Relaxed point defects in SiI2 (Pnma)

Each is one defect in a periodic cell, named by the atoms that it adds and removes. Nearby atoms may have rearranged, and its site needn't be the most stable one. Unless it was free, the lattice is the bulk crystal's, which may come from another functional.

One interstitial H atom (HI32Si16, charge +1), relaxed in r2SCAN+rVV10:
49
Lattice="7.3168 -8.1887 0 7.3168 8.1887 0 0 0 14.9011" pbc="T T T"
H 14.581 0.05 0.033
Si 7.924 -2.94 0.201
Si 7.907 1.031 0.189
Si 7.88 5.014 0.179
Si 8.174 -6.769 0.271
I 12.021 -1.083 1.43
I 4.91 -5.215 1.472
I 4.861 -1.063 1.495
I 4.854 3.045 1.483
I 8.673 -3.007 2.533
I 8.686 1.097 2.511
I 8.589 5.23 2.501
I 1.478 1.115 2.578
I 5.051 -3.035 4.991
I 5.052 1.058 4.988
I 12.38 1.056 4.994
I 5.025 5.153 4.977
I 1.215 -0.991 6.023
I 8.526 -0.985 6.034
I 8.538 3.111 6.024
I 8.512 -5.076 6.063
Si 4.267 -3.043 7.319
Si 11.576 -3.04 7.312
Si 4.272 1.054 7.319
Si 11.58 1.054 7.323
Si 3.071 -0.994 7.626
Si 10.379 -0.994 7.63
Si 3.07 3.098 7.636
Si 10.38 3.102 7.635
I 6.109 -3.044 8.929
I 6.123 1.046 8.917
I 13.439 1.053 8.92
I 6.134 5.14 8.885
I 9.61 -5.087 9.968
I 2.273 -1.001 9.956
I 9.596 -0.998 9.96
I 9.595 3.097 9.965
I 6.003 -5.173 12.442
I 13.143 -1.062 12.361
I 5.894 -1.041 12.436
I 5.911 3.062 12.413
I 9.725 -3.059 13.454
I 2.537 1.048 13.501
I 9.723 1.056 13.457
I 9.696 5.18 13.469
Si 6.661 3.009 14.742
Si 6.417 6.836 14.674
Si 6.716 -4.946 14.764
Si 6.67 -0.966 14.759

One interstitial H atom (HI32Si16, charge -1), relaxed in r2SCAN+rVV10:
49
Lattice="7.3168 -8.1887 0 7.3168 8.1887 0 0 0 14.9011" pbc="T T T"
Si 7.783 -2.999 0.135
Si 7.865 1.118 0.151
Si 7.933 5.269 0.179
Si 8.248 -6.794 0.272
H 9.295 -5.774 0.564
I 4.776 -5.137 1.423
I 4.758 -1.001 1.372
I 12.277 -1.036 1.409
I 4.846 3.056 1.41
I 8.581 -3.163 2.468
I 8.637 0.916 2.484
I 8.702 4.981 2.514
I 1.067 0.76 2.768
I 5.049 -3.097 4.931
I 5.025 1.014 4.933
I 5.047 5.12 4.948
I 12.347 1.005 4.962
I 8.542 -5.134 5.998
I 8.531 -1.039 6.008
I 8.535 3.045 6.005
I 1.2 -1.078 6.05
Si 4.273 -3.083 7.262
Si 11.58 -3.08 7.277
Si 4.256 1.013 7.265
Si 11.574 1.014 7.286
Si 3.074 -1.046 7.61
Si 10.379 -1.034 7.616
Si 3.063 3.064 7.607
Si 10.382 3.062 7.613
I 6.117 -3.099 8.873
I 6.108 1.019 8.872
I 13.406 1.004 8.909
I 6.086 5.117 8.913
I 9.615 -5.145 9.936
I 2.326 -1.05 9.939
I 9.605 -1.041 9.948
I 9.595 3.064 9.941
I 5.825 -5.12 12.396
I 5.945 -1.02 12.363
I 5.962 3.09 12.409
I 13.331 -1.007 12.496
I 2.342 0.791 13.116
I 9.666 -3.162 13.462
I 9.733 0.917 13.476
I 9.781 4.973 13.481
Si 6.639 -5.066 14.726
Si 6.654 -0.916 14.716
Si 6.731 3.219 14.747
Si 6.943 7.457 14.813

One interstitial H atom (HI32Si16, atomic moments summing to 0.5 μB), loosely relaxed in r2SCAN+rVV10:
49
Lattice="7.3168 -8.1887 0 7.3168 8.1887 0 0 0 14.9011" pbc="T T T"
Si 7.802 -2.817 0.138
Si 7.926 1.123 0.13
Si 7.943 5.149 0.144
Si 8.663 -6.164 0.382
H 9.769 -5.243 0.663
I 4.914 -5.27 1.406
I 12.097 -1.204 1.38
I 4.781 -1.034 1.392
I 5.087 2.993 1.673
I 8.741 0.95 2.441
I 8.546 -3.046 2.489
I 1.124 0.761 2.468
I 8.772 5.024 2.455
I 5.018 -3.115 4.944
I 12.321 0.979 4.938
I 5.013 0.962 4.97
I 5.013 5.09 4.968
I 8.508 -5.159 5.992
I 1.174 -1.059 6.01
I 8.505 -1.054 5.992
I 8.5 3.033 5.992
Si 4.233 -3.1 7.272
Si 11.544 -3.1 7.293
Si 4.23 0.996 7.296
Si 11.549 0.994 7.272
Si 3.032 -1.054 7.604
Si 10.347 -1.052 7.603
Si 3.027 3.042 7.611
Si 10.35 3.04 7.595
I 6.084 -3.109 8.875
I 6.08 0.996 8.897
I 13.393 0.987 8.882
I 6.068 5.072 8.901
I 9.572 -5.164 9.947
I 2.223 -1.092 9.926
I 9.556 -1.071 9.928
I 9.586 3.013 9.93
I 6.016 -5.234 12.429
I 13.152 -1.185 12.383
I 5.892 -1.058 12.368
I 5.775 2.991 12.516
I 9.648 -3.041 13.422
I 2.17 0.718 13.386
I 9.739 0.937 13.402
I 9.774 4.97 13.429
Si 6.739 -4.883 14.74
Si 6.625 -0.825 14.699
Si 6.681 7.143 14.708
Si 6.734 3.139 14.768
